Relaxed point defects in CaAl2O4 (Pnma)

Each is one defect in a periodic cell, named by the atoms that it adds and removes. Nearby atoms may have rearranged, and its site needn't be the most stable one. Unless it was free, the lattice is the bulk crystal's, which may come from another functional.

O in place of one Ca atom (Al32Ca15O65, charge -4), loosely relaxed in r2SCAN:
112
Lattice="-8.907 -5.734 0 8.907 -5.734 0 0 -5.734 10.3133" pbc="T T T"
O 0.917 -9.284 0.076
O 0.917 -0.749 0.076
O 1.011 -6.459 0.186
O 1.011 -3.574 0.186
O 3.899 -9.273 0.661
O -5.008 -6.494 0.661
O 3.764 -6.456 0.72
O 3.766 -3.577 0.72
Al -0.746 -9.33 1.026
Al 8.16 -6.438 1.024
Al -3.905 -7.903 1.108
Al 5 -7.863 1.108
Al -0.705 -6.465 1.056
Al 4.983 -5.018 1.146
Al -0.705 -3.569 1.056
Al -4.058 -5.017 1.188
O -2.673 -9.313 1.557
O -2.604 -6.475 1.588
O 6.235 -6.456 1.557
Ca 2.153 -5.017 1.602
O -2.604 -3.56 1.587
Ca 2.15 -8.501 1.686
Ca -6.756 -7.267 1.684
O 2.067 -10.751 1.99
O -0.44 -10.752 2.212
O -0.219 -7.914 2.217
O -0.212 -5.017 2.22
O -0.218 -2.119 2.216
O -4.689 -7.865 2.942
O 4.219 -7.903 2.942
O 4.206 -5.016 2.936
O -4.502 -5.018 3.017
Al 1.042 -10.751 3.367
Ca -2.311 -7.882 3.514
Ca 6.597 -7.887 3.513
Ca -2.269 -5.016 3.508
Ca -2.19 -10.751 3.625
O 1.806 -6.433 3.634
O 1.805 -3.601 3.633
O 1.831 -12.331 3.91
O 1.832 -9.172 3.911
Al 0.572 -5.017 4.023
Al -5.201 -9.31 4.084
Al 3.762 -9.326 4.11
Al -8.379 -7.9 4.068
Al 0.53 -7.869 4.068
Al 3.707 -6.458 4.083
Al -5.145 -6.443 4.11
O -0.756 -12.313 4.445
O -0.756 -9.189 4.444
O -0.688 -6.429 4.423
O -0.689 -3.606 4.424
O -3.449 -9.324 4.947
O 5.459 -6.444 4.947
O 5.497 -9.305 4.977
O -3.41 -6.463 4.977
O -5.473 -10.751 5.367
O 3.478 -10.751 5.363
O -5.429 -7.907 5.393
O 3.479 -7.861 5.392
O 0.682 -5.017 5.907
O 0.661 -13.659 5.953
O 0.641 -10.751 5.978
O 0.662 -7.843 5.952
Al -3.738 -10.751 6.195
Al 5.189 -10.751 6.213
Al -3.719 -7.889 6.215
Al 5.189 -7.878 6.215
Al -0.545 -12.158 6.255
Al -0.545 -9.344 6.254
Al 8.351 -9.319 6.314
Al -0.556 -6.45 6.314
Ca 2.259 -12.18 6.69
O -1.848 -10.751 6.718
Ca 2.259 -9.322 6.69
O -1.824 -5.017 6.729
O -1.836 -13.624 6.756
Ca -6.62 -9.319 6.773
O -1.837 -7.879 6.755
Ca 2.288 -6.449 6.773
O -4.216 -12.18 7.368
O 4.679 -12.173 7.365
O -4.217 -9.321 7.368
O 4.679 -9.328 7.365
O 0.2 -15.063 8.063
O 0.209 -12.191 8.098
O 0.209 -9.311 8.098
O 0.2 -6.439 8.062
O 2.649 -13.618 8.691
Ca -2.146 -12.179 8.696
O -6.25 -10.75 8.695
O 2.629 -10.751 8.707
Ca -2.146 -9.322 8.695
Ca 6.747 -9.323 8.689
O 2.65 -7.884 8.691
Ca -2.16 -6.445 8.689
Al -4.975 -12.178 9.148
Al -4.974 -9.322 9.148
Al 3.888 -12.185 9.157
Al 3.888 -9.317 9.156
Al 0.713 -13.606 9.253
Al -8.153 -10.751 9.3
Al 0.722 -10.751 9.261
Al 0.713 -7.895 9.252
O -3.748 -13.655 9.508
O -3.745 -10.75 9.524
O -3.747 -7.847 9.508
O 5.126 -10.751 9.552
O -1.063 -13.601 10.108
O -1.014 -10.751 10.114
O 7.833 -10.75 10.091
O -1.063 -7.902 10.107

O in place of one Ca atom (Al32Ca15O65, charge -1, atomic moments summing to 0.9 μB), loosely relaxed in r2SCAN:
112
Lattice="-8.907 -5.734 0 8.907 -5.734 0 0 -5.734 10.3133" pbc="T T T"
O 0.985 -9.286 0.114
O 1.014 -6.458 0.208
O 1.034 -3.551 0.215
O 3.796 -9.294 0.698
O -5.088 -6.506 0.718
O 3.763 -6.466 0.744
O 3.768 -3.585 0.739
Al -0.699 -9.298 1.035
Al -3.87 -7.88 1.116
Al 4.982 -7.903 1.14
Al -0.728 -6.449 1.07
Al -0.715 -3.575 1.09
Al 8.039 -6.445 1.172
O -7.903 -6.045 1.178
Al -4.086 -5.021 1.174
Al 4.981 -5.01 1.151
O -2.643 -9.322 1.557
Ca 2.144 -8.161 1.631
O -2.622 -6.464 1.587
O 6.234 -6.443 1.608
Ca 2.152 -5.064 1.617
O -2.635 -3.559 1.576
Ca -6.668 -7.795 1.71
O -0.225 -7.887 2.22
O -0.222 -5.015 2.232
O -0.369 -10.665 2.301
O -0.298 -2.169 2.279
O -4.671 -7.889 2.95
O 4.216 -7.896 2.942
O 4.219 -5.016 2.941
O -4.645 -5.018 2.966
Ca -2.293 -7.881 3.534
Ca -2.309 -5.017 3.512
Ca -2.32 -10.738 3.6
Ca 6.589 -7.895 3.573
O 1.812 -6.451 3.602
O 1.81 -3.584 3.598
O 1.797 -12.222 3.705
O 1.804 -9.291 3.693
Al 0.632 -10.743 3.982
Al -8.374 -7.876 4.037
Al 0.556 -7.881 4.028
Al 0.548 -5.015 4.019
Al -5.177 -9.313 4.107
Al 3.711 -9.339 4.083
Al 3.715 -6.462 4.094
Al -5.191 -6.431 4.087
O -0.704 -12.174 4.423
O -0.696 -9.3 4.427
O -0.687 -6.447 4.419
O -0.697 -3.592 4.43
O -3.436 -9.312 4.968
O 5.471 -9.319 4.97
O -3.426 -6.45 4.965
O 5.46 -6.447 4.965
O 3.447 -10.753 5.369
O -5.463 -10.744 5.359
O -5.455 -7.881 5.367
O 3.446 -7.881 5.368
O 0.669 -13.612 5.912
O 0.677 -10.744 5.905
O 0.677 -7.876 5.918
O 0.688 -5.012 5.9
Al 5.186 -10.751 6.212
Al -3.733 -10.746 6.233
Al -3.719 -7.872 6.219
Al 5.175 -7.886 6.223
Al -0.555 -12.172 6.296
Al -0.557 -9.318 6.295
Al 8.347 -9.311 6.296
Al -0.547 -6.443 6.299
O -1.822 -13.611 6.742
O -1.817 -10.743 6.746
Ca -6.604 -9.299 6.743
Ca 2.299 -9.316 6.743
O -1.807 -5.014 6.744
Ca 2.296 -12.179 6.758
O -1.806 -7.879 6.75
Ca 2.305 -6.441 6.755
O -4.216 -12.183 7.38
O 4.695 -12.173 7.382
O -4.198 -9.301 7.38
O 4.688 -9.327 7.381
O 0.209 -15.02 8.054
O 0.229 -12.167 8.094
O 0.22 -9.325 8.096
O 0.241 -6.436 8.079
O -6.237 -10.694 8.621
O 2.655 -13.598 8.711
Ca -2.161 -12.174 8.715
O 2.644 -10.744 8.739
Ca -2.158 -9.305 8.74
Ca 6.757 -9.324 8.71
O 2.647 -7.894 8.686
Ca -2.131 -6.438 8.702
Al -4.999 -12.172 9.171
Al 3.911 -12.188 9.174
Al -8.127 -10.643 9.183
Al -4.999 -9.313 9.158
Al 3.909 -9.319 9.165
Al 0.729 -7.932 9.2
Al 0.73 -13.586 9.255
Al 0.737 -10.754 9.275
O -3.753 -13.641 9.54
O -3.774 -10.753 9.565
O 5.151 -10.756 9.579
O -3.733 -7.859 9.561
O -1.032 -13.603 10.108
O 7.954 -10.799 10.137
O -0.998 -10.728 10.123
O -7.522 -12.139 10.202
O -0.926 -7.806 10.154

O in place of one Ca atom (Al32Ca15O65, charge -3, atomic moments summing to 0.8 μB), loosely relaxed in r2SCAN:
112
Lattice="-8.907 -5.734 0 8.907 -5.734 0 0 -5.734 10.3133" pbc="T T T"
O 0.939 -9.293 0.1
O 0.938 -0.74 0.1
O 1.018 -6.465 0.187
O 1.018 -3.569 0.187
O 3.853 -9.288 0.682
O -5.054 -6.48 0.682
O 3.756 -6.463 0.727
O 3.756 -3.571 0.727
Al -0.743 -9.329 1.021
Al 8.164 -6.439 1.021
Al -3.916 -7.893 1.12
Al 4.99 -7.876 1.119
Al -0.705 -6.462 1.052
Al 4.981 -5.017 1.139
Al -0.706 -3.573 1.051
Al -4.045 -5.017 1.168
O -2.673 -9.309 1.554
O -2.621 -6.466 1.59
O 6.234 -6.46 1.554
Ca 2.153 -5.017 1.6
O -2.621 -3.569 1.591
Ca 2.137 -8.365 1.684
Ca -6.77 -7.403 1.684
O 1.863 -10.751 2.067
O -0.421 -10.751 2.193
O -0.216 -7.908 2.214
O -0.22 -5.017 2.218
O -0.216 -2.126 2.213
O -4.685 -7.872 2.946
O 4.222 -7.895 2.946
O 4.215 -5.017 2.932
O -4.637 -5.017 2.98
Ca -2.291 -7.888 3.515
Ca 6.616 -7.88 3.515
Ca -2.299 -5.017 3.503
Ca -2.237 -10.751 3.567
O 1.81 -6.434 3.615
O 1.81 -3.599 3.615
Al 0.823 -10.75 3.686
O 1.858 -12.323 3.894
O 1.859 -9.178 3.894
Al 0.562 -5.017 4.013
Al -5.189 -9.314 4.086
Al 3.751 -9.315 4.122
Al -8.351 -7.907 4.061
Al 0.556 -7.861 4.061
Al -5.157 -6.453 4.122
Al 3.718 -6.453 4.086
O -0.689 -12.239 4.4
O -0.689 -9.264 4.4
O -0.689 -6.439 4.414
O -0.689 -3.596 4.414
O -3.426 -9.325 4.943
O 5.481 -6.442 4.943
O 5.494 -9.309 4.959
O -3.413 -6.459 4.959
O -5.461 -10.751 5.361
O 3.485 -10.751 5.383
O -5.42 -7.917 5.396
O 3.488 -7.852 5.396
O 0.666 -13.651 5.938
O 0.673 -10.751 5.89
O 0.666 -7.851 5.937
O 0.687 -5.017 5.896
Al -3.723 -10.751 6.195
Al 5.195 -10.75 6.213
Al -3.71 -7.892 6.213
Al 5.197 -7.875 6.213
Al -0.536 -12.162 6.252
Al -0.535 -9.34 6.252
Al 8.358 -9.32 6.307
Al -0.549 -6.448 6.308
O -1.821 -13.616 6.73
Ca 2.278 -12.184 6.703
O -1.816 -10.751 6.708
Ca 2.278 -9.317 6.704
O -1.821 -7.886 6.73
O -1.816 -5.017 6.726
Ca -6.613 -9.322 6.771
Ca 2.294 -6.446 6.771
O -4.202 -12.175 7.37
O 4.695 -12.179 7.368
O -4.202 -9.326 7.371
O 4.695 -9.321 7.368
O 0.209 -15.059 8.063
O 0.227 -12.182 8.082
O 0.227 -9.32 8.082
O 0.209 -6.443 8.063
O 2.649 -13.618 8.693
Ca -2.145 -12.179 8.69
O -6.251 -10.751 8.695
O 2.636 -10.751 8.71
Ca -2.145 -9.322 8.69
Ca 6.747 -9.319 8.689
O 2.649 -7.883 8.693
Ca -2.16 -6.449 8.689
Al 0.718 -13.613 9.25
Al -4.985 -12.179 9.156
Al 3.891 -12.189 9.161
Al -4.985 -9.324 9.156
Al 3.892 -9.312 9.161
Al -8.154 -10.751 9.298
Al 0.729 -10.751 9.258
Al 0.718 -7.889 9.25
O -3.753 -13.64 9.526
O -3.75 -10.751 9.544
O -3.754 -7.861 9.526
O 5.123 -10.751 9.558
O -1.056 -13.601 10.104
O -1.011 -10.752 10.11
O 7.841 -10.751 10.08
O -1.056 -7.902 10.104

O in place of one Al atom (Al31Ca16O65, charge +1), loosely relaxed in r2SCAN:
112
Lattice="-8.907 -5.734 0 8.907 -5.734 0 0 -5.734 10.3133" pbc="T T T"
O 1.001 -9.324 0.21
O 1.011 -6.452 0.207
O -7.904 -6.446 0.209
O 1.012 -3.584 0.206
O 3.766 -6.441 0.718
O 3.768 -3.596 0.719
O 3.746 -9.323 0.753
O -5.159 -6.45 0.755
Al -0.757 -9.271 1.023
Al 8.152 -6.503 1.023
Al -3.909 -7.882 1.134
Al 4.997 -7.891 1.132
Al -0.731 -6.44 1.068
Al 4.991 -5.018 1.092
Al -0.727 -3.593 1.068
Al -3.969 -5.019 1.163
O -2.649 -9.307 1.535
O 6.255 -6.468 1.531
Ca -6.718 -7.885 1.575
Ca 2.19 -7.885 1.562
O -2.639 -6.452 1.576
Ca 2.168 -5.017 1.613
O -2.642 -3.585 1.573
Ca 2.006 -10.755 1.878
O -0.402 -10.752 2.101
O -0.23 -5.016 2.231
O -0.24 -2.132 2.243
O -0.237 -7.905 2.255
O -4.618 -7.921 2.924
O 4.281 -7.853 2.925
O -4.68 -5.016 2.942
O 4.24 -5.019 2.914
Ca -2.385 -10.771 3.438
O 1.933 -9.094 3.536
Ca -2.298 -7.87 3.509
Ca 6.609 -7.904 3.51
O -6.96 -6.667 3.531
Ca -2.293 -5.018 3.542
O 1.844 -6.391 3.575
O 1.837 -3.629 3.577
Al -8.22 -7.899 3.98
Al 0.706 -7.81 3.97
Al 0.565 -4.999 4.002
Al -5.155 -9.325 4.084
Al 3.728 -9.292 4.077
Al -5.183 -6.481 4.071
Al 3.754 -6.442 4.087
O 0.138 -10.674 4.178
O -0.66 -6.481 4.403
O -0.664 -3.547 4.408
O -0.698 -12.03 4.469
O -0.687 -9.555 4.456
O -3.371 -9.329 4.949
O 5.477 -9.311 4.95
O -3.426 -6.459 4.949
O 5.526 -6.448 4.953
O -5.428 -10.751 5.348
O 3.43 -10.751 5.344
O -5.432 -7.922 5.359
O 3.467 -7.849 5.36
O 0.668 -13.574 5.875
O 0.652 -7.946 5.854
O 0.692 -5.018 5.885
O 0.631 -10.752 6.095
Al -3.708 -10.751 6.225
Al 5.177 -10.753 6.194
Al -3.72 -7.896 6.208
Al 5.187 -7.875 6.211
Al 8.365 -9.321 6.287
Al -0.547 -6.445 6.285
Al -0.562 -12.204 6.42
Al -0.564 -9.303 6.451
O -1.797 -13.604 6.731
Ca 2.337 -12.198 6.738
Ca 2.337 -9.307 6.739
O -1.796 -7.902 6.729
O -1.803 -5.018 6.716
O -1.81 -10.749 6.801
Ca -6.597 -9.323 6.759
Ca 2.308 -6.447 6.762
O -4.214 -12.183 7.379
O 4.691 -12.19 7.365
O -4.213 -9.321 7.379
O 4.69 -9.314 7.366
O 0.234 -15.046 8.083
O 0.237 -12.179 8.111
O 0.241 -9.322 8.116
O 0.238 -6.462 8.078
O 2.634 -13.621 8.73
O -6.274 -10.752 8.716
O 2.64 -10.752 8.718
Ca 6.744 -9.313 8.681
O 2.636 -7.884 8.729
Ca -2.163 -6.458 8.68
Ca -2.196 -12.177 8.754
Ca -2.202 -9.329 8.763
Al -5.024 -12.18 9.186
Al 3.904 -12.187 9.154
Al -5.027 -9.326 9.185
Al 3.905 -9.318 9.156
Al 0.741 -13.632 9.263
Al -8.145 -10.753 9.274
Al 0.742 -10.753 9.282
Al 0.744 -7.872 9.267
O 5.147 -10.753 9.539
O -3.778 -13.617 9.567
O -3.794 -10.753 9.587
O -3.78 -7.887 9.565
O -1.015 -13.606 10.108
O -1.011 -10.752 10.122
O 7.89 -10.754 10.098
O -1.015 -7.897 10.104

O in place of one Al atom (Al31Ca16O65, charge -1), loosely relaxed in r2SCAN:
112
Lattice="-8.907 -5.734 0 8.907 -5.734 0 0 -5.734 10.3133" pbc="T T T"
O 1.008 -9.324 0.196
O -7.905 -6.451 0.18
O 1.015 -6.445 0.189
O 1.006 -3.59 0.167
O -5.156 -6.458 0.749
O 3.758 -6.446 0.731
O 3.766 -3.601 0.723
O 3.741 -9.316 0.758
Al -0.754 -9.323 1.018
Al 8.156 -6.443 1.013
Al -3.894 -7.892 1.139
Al 4.991 -7.885 1.133
Al -0.723 -6.451 1.058
Al 5.019 -5.022 1.146
Al -0.731 -3.58 1.053
Al -3.989 -5.018 1.165
O -2.647 -9.313 1.522
Ca -6.729 -7.892 1.526
O 6.256 -6.466 1.525
O -2.646 -6.433 1.54
Ca 2.157 -7.891 1.612
Ca 2.163 -5.025 1.616
O -2.647 -3.579 1.568
Ca 1.917 -10.772 1.953
O -0.385 -10.759 2.082
O -0.245 -7.881 2.2
O -0.233 -5.008 2.209
O -0.243 -2.146 2.221
O -4.592 -7.935 2.92
O 4.292 -7.856 2.929
O -4.678 -5.02 2.95
O 4.263 -5.023 2.926
O -6.892 -6.778 3.446
Ca 6.619 -7.854 3.494
Ca -2.306 -7.82 3.514
Ca -2.284 -4.996 3.536
Ca -2.11 -10.665 3.56
O 1.939 -9.114 3.557
O 1.832 -6.421 3.569
O 1.843 -3.67 3.578
Al 0.55 -7.96 4.007
Al -8.213 -7.943 3.973
Al 0.575 -5.049 4.003
Al -5.131 -9.337 4.083
Al 3.716 -9.287 4.074
Al -5.175 -6.503 4.056
Al 3.757 -6.44 4.078
O -0.677 -6.393 4.417
O -0.656 -3.538 4.412
O -0.601 -12.158 4.525
O 0.443 -11.104 4.516
O -0.837 -9.064 4.515
O 5.477 -9.308 4.946
O -3.423 -9.32 4.974
O -3.446 -6.438 4.959
O 5.548 -6.442 4.952
O 3.405 -10.752 5.345
O -5.436 -10.765 5.351
O -5.445 -7.911 5.365
O 3.481 -7.849 5.366
O 0.707 -13.6 5.91
O 0.559 -10.771 5.947
O 0.704 -7.855 5.921
O 0.708 -4.996 5.898
Al -3.71 -10.752 6.207
Al 5.163 -10.746 6.19
Al -3.727 -7.89 6.212
Al 5.185 -7.873 6.201
Al 8.386 -9.33 6.29
Al -0.644 -9.212 6.285
Al -0.533 -6.422 6.287
Al -0.597 -12.259 6.463
Ca 2.303 -9.291 6.726
O -1.805 -5.001 6.718
O -1.807 -13.627 6.754
Ca 2.336 -12.204 6.752
O -1.824 -10.764 6.772
Ca -6.585 -9.326 6.767
O -1.84 -7.843 6.791
Ca 2.31 -6.435 6.755
O -4.212 -12.184 7.381
O 4.672 -12.18 7.371
O -4.223 -9.322 7.389
O 4.681 -9.314 7.364
O 0.233 -9.341 8.042
O 0.249 -15.037 8.075
O 0.239 -12.18 8.103
O 0.241 -6.449 8.071
O 2.637 -13.615 8.733
O -6.271 -10.751 8.717
O 2.634 -10.751 8.706
Ca -2.184 -9.323 8.715
Ca 6.75 -9.317 8.683
O 2.634 -7.889 8.725
Ca -2.166 -6.448 8.683
Ca -2.209 -12.173 8.769
Al -5.035 -12.178 9.185
Al 3.902 -12.185 9.17
Al -5.027 -9.324 9.192
Al 3.902 -9.326 9.158
Al 0.715 -7.876 9.232
Al 0.731 -13.633 9.269
Al -8.171 -10.751 9.266
Al 0.726 -10.746 9.257
O -3.787 -13.62 9.563
O 5.13 -10.755 9.552
O -3.797 -10.748 9.588
O -3.782 -7.889 9.565
O 7.876 -10.751 10.011
O -1.021 -13.606 10.085
O -1.019 -10.748 10.101
O -1.023 -7.898 10.085

O in place of one Al atom (Al31Ca16O65, charge -3), loosely relaxed in r2SCAN:
112
Lattice="-8.907 -5.734 0 8.907 -5.734 0 0 -5.734 10.3133" pbc="T T T"
O 0.978 -9.319 0.21
O -7.928 -6.449 0.21
O 1.004 -6.447 0.204
O 1.003 -3.587 0.204
O 3.747 -6.449 0.73
O 3.748 -3.586 0.73
O 3.752 -9.314 0.76
O -5.156 -6.455 0.76
Al -0.807 -9.243 0.949
Al 8.1 -6.526 0.95
Al -3.913 -7.888 1.138
Al 4.993 -7.881 1.138
Al -0.734 -6.439 1.052
Al -0.734 -3.596 1.052
Al -3.952 -5.017 1.165
Al 5.029 -5.017 1.177
O -2.669 -9.28 1.482
O 6.238 -6.489 1.483
Ca -6.754 -7.887 1.615
Ca 2.153 -7.881 1.615
O -2.644 -6.437 1.552
Ca 2.162 -5.017 1.627
O -2.644 -3.598 1.552
O -0.59 -10.752 1.917
Ca 2.047 -10.751 1.94
O -0.261 -7.899 2.189
O -0.241 -5.018 2.2
O -0.261 -2.136 2.188
O -4.598 -7.925 2.927
O 4.309 -7.844 2.927
O 4.246 -5.018 2.924
O -4.645 -5.017 2.952
O 0.247 -10.748 3.109
Ca -2.3 -7.876 3.518
Ca 6.607 -7.891 3.517
O 2.026 -9.035 3.555
O -6.881 -6.734 3.554
O 1.844 -6.395 3.569
Ca -2.262 -5.017 3.554
O 1.844 -3.64 3.569
Ca -1.908 -10.752 3.78
Al 0.579 -7.982 4.033
Al -8.327 -7.788 4.033
Al 0.586 -5.017 4.028
Al -5.142 -9.334 4.09
Al 3.748 -9.272 4.093
Al -5.159 -6.497 4.092
Al 3.764 -6.436 4.09
O -0.653 -6.411 4.418
O -0.653 -3.623 4.418
O -0.815 -12.478 4.575
O -0.817 -9.024 4.576
O -3.423 -9.332 4.975
O 5.492 -9.313 4.962
O -3.414 -6.455 4.962
O 5.484 -6.436 4.975
O 3.466 -10.751 5.344
O -5.455 -10.751 5.363
O -5.414 -7.913 5.386
O 3.494 -7.856 5.387
O 0.743 -13.656 5.947
O 0.742 -7.847 5.947
O 0.717 -5.017 5.929
O 0.641 -10.751 6.069
Al -3.72 -10.751 6.204
Al 5.176 -10.751 6.196
Al -3.702 -7.898 6.217
Al 5.205 -7.87 6.217
Al -0.505 -12.17 6.305
Al -0.506 -9.333 6.305
Al 8.384 -9.311 6.29
Al -0.523 -6.457 6.291
Ca 2.281 -12.166 6.706
Ca 2.281 -9.337 6.706
O -1.808 -5.017 6.73
O -1.819 -13.647 6.807
O -1.843 -10.752 6.755
Ca -6.585 -9.321 6.772
O -1.819 -7.855 6.807
Ca 2.322 -6.448 6.772
O -4.223 -12.177 7.398
O 4.675 -12.179 7.376
O -4.223 -9.325 7.398
O 4.675 -9.323 7.376
O 0.251 -15.052 8.097
O 0.22 -12.208 8.127
O 0.22 -9.294 8.127
O 0.252 -6.45 8.098
O 2.635 -13.618 8.746
Ca -2.17 -12.179 8.685
O -6.264 -10.751 8.745
O 2.623 -10.751 8.73
Ca -2.17 -9.324 8.686
Ca 6.721 -9.319 8.655
O 2.635 -7.885 8.746
Ca -2.186 -6.45 8.655
Al 0.726 -13.62 9.248
Al -5.017 -12.181 9.193
Al 3.888 -12.179 9.167
Al 0.714 -10.751 9.244
Al -5.017 -9.322 9.193
Al 3.888 -9.324 9.167
Al 0.726 -7.882 9.248
Al -8.181 -10.751 9.276
O -3.788 -13.613 9.565
O -3.786 -10.752 9.59
O 5.115 -10.751 9.566
O -3.789 -7.89 9.565
O 7.85 -10.751 9.982
O -1.04 -13.595 10.069
O -1.027 -10.751 10.101
O -1.04 -7.909 10.07

O in place of one Al atom (Al31Ca16O65, charge -5), loosely relaxed in r2SCAN:
112
Lattice="-8.907 -5.734 0 8.907 -5.734 0 0 -5.734 10.3133" pbc="T T T"
O -1.164 -5.021 0.115
O 1.053 -9.36 0.227
O -7.853 -6.415 0.227
O 1.035 -6.649 0.311
O 1.036 -3.391 0.312
O 3.791 -9.326 0.749
O 3.819 -6.46 0.742
O -5.115 -6.449 0.749
O 3.82 -3.581 0.743
Al -0.701 -9.327 1.096
Al -0.613 -6.444 1.093
Al 8.206 -6.448 1.095
Al -0.612 -3.6 1.095
Al -3.891 -7.887 1.177
Al 5.013 -7.889 1.178
Al -3.873 -5.02 1.172
Al 5.026 -5.021 1.184
Ca 2.095 -5.02 1.258
Ca 2.182 -10.755 1.643
O -2.634 -9.319 1.637
O 6.272 -6.456 1.637
Ca -6.724 -7.862 1.653
Ca 2.181 -7.912 1.652
O -2.678 -6.486 1.671
O -2.68 -3.555 1.671
O -0.212 -10.755 2.246
O -0.219 -7.9 2.268
O -0.126 -5.021 2.29
O -0.22 -2.142 2.267
O -4.726 -7.863 2.937
O 4.179 -7.913 2.937
O 4.201 -5.021 2.92
O -4.702 -5.021 2.966
O 1.842 -12.168 3.587
Ca -2.292 -10.756 3.591
O 1.84 -9.342 3.587
Ca -2.27 -7.887 3.582
Ca 6.638 -7.889 3.581
O 1.835 -6.463 3.565
Ca -2.28 -5.02 3.558
O 1.836 -3.58 3.564
Al -8.338 -7.892 4.041
Al 0.567 -7.885 4.042
Al 0.606 -5.021 4
Al 0.535 -10.755 4.069
Al -5.219 -9.307 4.067
Al 3.688 -6.468 4.066
Al 3.702 -9.332 4.153
Al -5.204 -6.443 4.153
O -0.605 -12.25 4.393
O -0.609 -9.261 4.394
O -0.687 -6.427 4.407
O -0.686 -3.614 4.407
O -3.561 -9.21 4.86
O 5.344 -6.569 4.857
O 5.456 -9.347 4.951
O -3.45 -6.429 4.952
O -5.474 -10.755 5.347
O 3.423 -10.755 5.416
O 3.406 -7.941 5.403
O -5.499 -7.838 5.401
O -1.986 -10.76 5.706
O 0.772 -13.744 5.839
O 0.766 -7.77 5.841
O 0.661 -10.753 5.929
O 0.725 -5.022 5.881
Al -3.711 -10.754 6.139
Al 5.183 -10.755 6.235
Al -3.727 -7.886 6.208
Al 5.179 -7.889 6.206
Al 8.414 -9.294 6.289
Al -0.495 -6.477 6.29
Al -0.721 -12.037 6.429
Al -0.715 -9.465 6.432
O -1.835 -13.632 6.667
O -1.836 -7.878 6.669
O -1.782 -5.021 6.721
Ca -6.585 -9.316 6.793
Ca 2.321 -6.462 6.793
Ca 2.178 -12.176 6.903
Ca 2.18 -9.335 6.906
O -4.181 -12.174 7.357
O 4.77 -12.201 7.391
O -4.182 -9.334 7.359
O 4.771 -9.307 7.391
O -1.293 -10.751 7.685
O 0.248 -12.561 7.978
O 0.252 -8.947 7.981
O 0.256 -15.13 8.113
O 0.255 -6.378 8.114
O -6.218 -10.755 8.742
O 2.91 -10.754 8.716
Ca 6.822 -9.305 8.681
Ca -2.087 -6.47 8.682
O 2.729 -13.651 8.758
O 2.731 -7.856 8.76
Ca -2.026 -12.191 8.922
Ca -2.027 -9.316 8.927
Al -4.942 -12.186 9.167
Al 3.981 -12.17 9.163
Al -4.942 -9.323 9.165
Al 3.982 -9.339 9.165
Al 0.762 -13.601 9.284
Al -8.155 -10.754 9.281
Al 0.761 -7.906 9.287
O -3.723 -13.626 9.6
O -3.764 -10.754 9.603
O 5.277 -10.754 9.626
O -3.725 -7.883 9.6
O -1.011 -13.695 10.2
O 7.909 -10.754 10.157
O -1.01 -7.813 10.2

O in place of one Al atom (Al31Ca16O65, charge -2, atomic moments summing to 0.9 μB), loosely relaxed in r2SCAN:
112
Lattice="-8.907 -5.734 0 8.907 -5.734 0 0 -5.734 10.3133" pbc="T T T"
O 0.998 -9.318 0.184
O -7.911 -6.45 0.177
O 1 -6.442 0.179
O 0.994 -3.595 0.169
O 3.74 -9.312 0.749
O -5.16 -6.453 0.747
O 3.755 -6.442 0.723
O 3.765 -3.6 0.721
Al -0.763 -9.325 1.016
Al 8.142 -6.444 1.011
Al -0.743 -3.581 1.048
Al -3.899 -7.889 1.137
Al 4.996 -7.88 1.135
Al -0.737 -6.453 1.05
Al -3.991 -5.015 1.159
Al 5.025 -5.02 1.164
O -2.651 -9.309 1.519
Ca -6.741 -7.905 1.528
O 6.251 -6.464 1.52
Ca 2.158 -7.879 1.584
O -2.651 -6.443 1.551
Ca 2.156 -5.017 1.615
O -2.656 -3.587 1.556
Ca 1.901 -10.746 1.957
O -0.378 -10.755 2.064
O -0.248 -7.881 2.194
O -0.245 -5.016 2.197
O -0.257 -2.151 2.192
O -4.592 -7.93 2.915
O 4.295 -7.845 2.922
O -4.678 -5.014 2.942
O 4.243 -5.019 2.919
O -6.9 -6.756 3.404
O 1.972 -9.064 3.513
Ca -2.291 -7.873 3.523
Ca 6.616 -7.875 3.517
Ca -2.289 -5.011 3.529
Ca -2.001 -10.737 3.626
O 1.829 -6.401 3.565
O 1.828 -3.638 3.569
Al 0.573 -7.955 4.002
Al -8.308 -7.841 3.989
Al -5.175 -6.497 4.041
Al 0.569 -5.02 4.003
Al -5.148 -9.334 4.07
Al 3.723 -9.273 4.067
Al 3.755 -6.432 4.075
O -0.674 -6.414 4.412
O -0.671 -3.601 4.41
O -0.733 -12.346 4.523
O -0.76 -9.129 4.5
O 1.058 -11.109 4.848
O 5.474 -9.309 4.949
O -3.44 -6.445 4.948
O -3.424 -9.319 4.965
O 5.497 -6.438 4.961
O 3.429 -10.734 5.345
O -5.45 -7.898 5.349
O -5.452 -10.748 5.351
O 3.47 -7.851 5.365
O 0.71 -13.641 5.93
O 0.713 -7.848 5.923
O 0.705 -5.01 5.905
O 0.6 -10.69 6.143
Al -3.72 -10.747 6.193
Al 5.167 -10.746 6.186
Al -3.734 -7.885 6.199
Al 5.182 -7.869 6.202
Al -0.621 -12.265 6.34
Al 8.379 -9.331 6.283
Al -0.62 -9.215 6.282
Al -0.531 -6.426 6.282
Ca 2.301 -12.19 6.732
O -1.833 -10.751 6.744
O -1.814 -5.012 6.717
O -1.834 -13.644 6.773
Ca -6.595 -9.318 6.758
Ca 2.321 -9.267 6.765
O -1.836 -7.847 6.767
Ca 2.309 -6.43 6.754
O -4.225 -12.178 7.384
O 4.667 -12.178 7.362
O -4.229 -9.314 7.379
O 4.675 -9.315 7.367
O 0.236 -15.051 8.078
O 0.196 -12.202 8.097
O 0.203 -9.306 8.081
O 0.235 -6.449 8.072
O 2.631 -13.613 8.727
Ca -2.195 -12.176 8.727
O -6.272 -10.749 8.714
O 2.623 -10.748 8.71
Ca -2.189 -9.323 8.707
Ca 6.738 -9.318 8.677
O 2.634 -7.885 8.733
Ca -2.176 -6.449 8.675
Al -5.029 -12.176 9.186
Al 3.891 -12.179 9.16
Al 0.702 -10.751 9.244
Al -5.03 -9.321 9.185
Al 3.904 -9.326 9.166
Al 0.701 -7.873 9.239
Al 0.71 -13.629 9.25
Al -8.177 -10.751 9.265
O -3.786 -13.617 9.561
O 5.124 -10.754 9.553
O -3.798 -10.746 9.579
O -3.791 -7.885 9.559
O 7.867 -10.751 10.001
O -1.035 -13.614 10.087
O -1.035 -10.75 10.096
O -1.038 -7.891 10.079
